Relaxed point defects in ZrInAu (F-43m)

Each is one defect in a periodic cell, named by the atoms that it adds and removes. Nearby atoms may have rearranged, and its site needn't be the most stable one. Unless it was free, the lattice is the bulk crystal's, which may come from another functional.

One Au vacancy (Au19In20Zr20), relaxed in r2SCAN:
59
Lattice="-3.2336 6.4673 9.7009 9.7009 6.4673 3.2336 3.2336 6.4673 -9.7009" pbc="T T T"
Zr 3.334 6.565 -9.602
In 3.293 6.523 -6.523
In 6.411 9.645 -6.526
Au 1.63 8.083 -4.861
Au 11.33 11.331 -4.848
In 3.235 9.704 -3.253
Zr 3.23 6.464 -3.233
Zr 6.464 9.698 -3.239
In 9.701 9.704 -3.238
Zr 9.706 12.937 -3.237
Au 1.614 4.838 -1.604
Au 4.849 8.08 -1.616
Au 1.623 11.328 -1.609
Au 8.084 11.318 -1.617
In 3.234 6.441 0.001
Zr 0.001 6.464 0.002
Zr 6.467 6.466 0.008
In 0.001 9.727 0
Zr 3.231 9.704 0.001
In 6.467 9.704 0.004
Zr 9.704 9.698 0.005
Zr 6.462 12.937 0.003
In 9.705 12.932 0
Zr 9.709 16.17 0.001
Zr 3.135 3.136 0.1
In 0.056 3.178 0.059
In 3.175 12.99 0.056
Au 4.843 4.84 1.623
Au 1.617 8.084 1.617
Au 8.095 8.085 1.63
Au 4.838 11.331 1.614
Au 8.085 14.556 1.618
Zr 0.099 3.136 3.133
Zr 3.133 13.032 3.135
In 0 6.441 3.233
Zr 3.233 6.464 3.231
In 6.487 6.465 3.235
Zr 0.002 9.704 3.233
In 3.233 9.727 3.234
Zr 6.466 9.704 3.23
In 6.448 12.932 3.233
Zr 6.468 16.172 3.237
Au 1.62 4.838 4.838
Au -1.615 8.08 4.85
Au 4.85 8.088 4.849
Au 1.611 11.328 4.843
Au 8.092 11.308 4.844
Au 4.84 14.552 4.838
In 3.233 12.932 6.447
Zr 0.004 6.464 6.466
In 3.23 6.465 6.467
In -0.001 9.704 6.487
Zr 3.225 9.703 6.467
In 6.487 9.704 6.467
Zr 6.468 12.933 6.459
Au 1.604 8.083 8.095
Au 4.85 11.318 8.084
In 3.214 9.704 9.702
In 6.468 12.932 9.721
